Relaxed crystal structures

Hg3GeS2F6 (P-3m1), relaxed in r2SCAN+D4:
{"group": "P-3m1", "cell": {"a": 7.427, "c": 4.578}, "sites": [["Hg", "3e", 0.5, 0, 0], ["Ge", "1b", 0, 0, 0.5], ["S", "2d", "1/3", "2/3", 0.2154], ["F", "6i", 0.1156, 0.8844, 0.2771]]}

Li2GeF6 (P-31m), relaxed in r2SCAN+D4:
{"group": "P-31m", "cell": {"a": 4.78, "c": 4.337}, "sites": [["Ge", "1a", 0, 0, 0], ["Li", "2d", "1/3", "2/3", 0.5], ["F", "6k", 0.3089, 0, 0.2399]]}

GeS2 (I-42d), relaxed in r2SCAN+D4:
{"group": "I-42d", "cell": {"a": 5.579, "c": 9.062}, "sites": [["Ge", "4a", 0, 0, 0], ["S", "8d", 0.2348, 0.25, 0.125]]}

Ag2GeF6 (P-31m), relaxed in r2SCAN+D4:
{"group": "P-31m", "cell": {"a": 5.41, "c": 4.904}, "sites": [["Ge", "1a", 0, 0, 0], ["Ag", "2d", "1/3", "2/3", 0.5], ["F", "6k", 0.2732, 0, 0.211]]}

GeSe2 (I-42d), relaxed in r2SCAN+D4:
{"group": "I-42d", "cell": {"a": 5.842, "c": 9.595}, "sites": [["Ge", "4a", 0, 0, 0], ["Se", "8d", 0.244, 0.25, 0.125]]}

Ag2HgGeF8 (P2/m), relaxed in r2SCAN+D4:
{"group": "P2/m", "cell": {"a": 5.11, "b": 7.204, "c": 4.923, "beta": 87.38}, "sites": [["Ge", "1a", 0, 0, 0], ["Hg", "1b", 0, 0.5, 0], ["Ag", "2l", 0.5, 0.2335, 0.5], ["F", "4o", 0.2058, 0.1807, 0.1318], ["F", "2m", 0.8009, 0, 0.3096], ["F", "2n", 0.7399, 0.5, 0.3227]]}

Ag2HgGeF8 (P2), relaxed in r2SCAN+D4:
{"group": "P2", "cell": {"a": 4.955, "b": 7.324, "c": 4.935, "beta": 87.29}, "sites": [["Ge", "1a", 0, 0, 0], ["Ag", "1a", 0, 0.5104, 0], ["Hg", "1d", 0.5, 0.2377, 0.5], ["Ag", "1d", 0.5, 0.735, 0.5], ["F", "2e", 0.2061, 0.178, 0.1368], ["F", "2e", 0.2043, 0.8274, 0.1419], ["F", "2e", 0.7767, 0.0035, 0.3067], ["F", "2e", 0.7459, 0.4727, 0.3648]]}

Cu2CdGeF8 (Cmmm), relaxed in r2SCAN+D4:
{"group": "Cmmm", "cell": {"a": 6.965, "b": 6.726, "c": 6.651}, "sites": [["Cu", "4k", 0, 0, 0.2508], ["Cd", "2b", 0.5, 0, 0], ["Ge", "2c", 0.5, 0, 0.5], ["F", "4i", 0, 0.1894, 0], ["F", "4j", 0, 0.229, 0.5], ["F", "8o", 0.3186, 0, 0.3019]]}
